Relaxed surfaces of NiPt2 (P-3m1)

Miller indices refer to the conventional cell with roughly a = 2.7 Å, c = 6.5 Å. A slab's termination, or an adsorbate's site, needn't be the most stable one. Unless it was free, the lattice is the bulk crystal's, which may come from another functional.

A (0001) slab with O added as an adsorbate (Ni14OPt28, net moment 0.5 μB), relaxed in r2SCAN with the first 21 atoms held:
43
Lattice="-1.3687 7.112 0 -6.8435 2.3707 0 0 0 24.8519" pbc="T T F"
Pt -1.369 0.79 5.886
Pt -5.475 3.161 5.886
Pt -2.737 3.161 5.886
Pt -6.843 5.532 5.886
Pt -4.106 5.532 5.886
Pt -1.369 5.532 5.886
Pt -5.475 7.902 5.886
Ni 0 0 7.918
Ni -4.106 2.371 7.918
Ni -1.369 2.371 7.918
Ni -5.475 4.741 7.918
Ni -2.737 4.741 7.918
Ni -6.843 7.112 7.918
Ni -4.106 7.112 7.918
Pt -2.737 1.58 9.963
Pt -6.843 3.951 9.963
Pt -4.106 3.951 9.963
Pt -1.369 3.951 9.963
Pt -5.475 6.322 9.963
Pt -2.737 6.322 9.963
Pt -6.843 8.692 9.963
Pt -1.369 0.79 12.395
Pt -5.474 3.161 12.391
Pt -2.738 3.161 12.391
Pt -6.845 5.53 12.391
Pt -4.106 5.531 12.391
Pt -1.369 5.534 12.391
Pt -5.472 7.902 12.391
Ni -6.836 2.377 14.44
Ni -4.069 2.355 14.447
Ni -1.378 2.374 14.44
Ni -5.507 4.717 14.447
Ni -2.742 4.781 14.447
Ni -6.843 7.112 14.428
Ni -4.104 7.102 14.44
Pt -4.106 3.951 16.441
Pt -2.779 1.587 16.533
Pt -6.817 3.984 16.533
Pt -1.375 3.971 16.459
Pt -5.489 6.306 16.459
Pt -2.723 6.282 16.533
Pt -6.823 8.687 16.459
O -1.369 0.79 17.849

A (0001) slab with O added as an adsorbate (Ni14OPt28, net moment 0.2 μB), relaxed in r2SCAN with the first 21 atoms held:
43
Lattice="-1.3687 7.112 0 -6.8435 2.3707 0 0 0 24.8519" pbc="T T F"
Pt -1.369 0.79 5.886
Pt -5.475 3.161 5.886
Pt -2.737 3.161 5.886
Pt -6.843 5.532 5.886
Pt -4.106 5.532 5.886
Pt -1.369 5.532 5.886
Pt -5.475 7.902 5.886
Ni 0 0 7.918
Ni -4.106 2.371 7.918
Ni -1.369 2.371 7.918
Ni -5.475 4.741 7.918
Ni -2.737 4.741 7.918
Ni -6.843 7.112 7.918
Ni -4.106 7.112 7.918
Pt -2.737 1.58 9.963
Pt -6.843 3.951 9.963
Pt -4.106 3.951 9.963
Pt -1.369 3.951 9.963
Pt -5.475 6.322 9.963
Pt -2.737 6.322 9.963
Pt -6.843 8.692 9.963
Pt -1.367 0.79 12.395
Pt -5.476 3.159 12.395
Pt -2.737 3.161 12.4
Pt -6.847 5.538 12.383
Pt -4.11 5.525 12.383
Pt -1.37 5.533 12.395
Pt -5.467 7.902 12.383
Ni 0 0 14.442
Ni -4.118 2.337 14.438
Ni -1.334 2.377 14.438
Ni -5.524 4.74 14.437
Ni -2.761 4.768 14.438
Ni -4.08 7.07 14.437
Ni -6.82 7.155 14.437
Pt -2.747 1.581 16.448
Pt -1.365 3.942 16.448
Pt -4.1 3.959 16.448
Pt -5.475 6.322 16.447
Pt -6.861 3.993 16.553
Pt -2.765 6.286 16.553
Pt -6.798 8.686 16.553
O 0 0 17.866
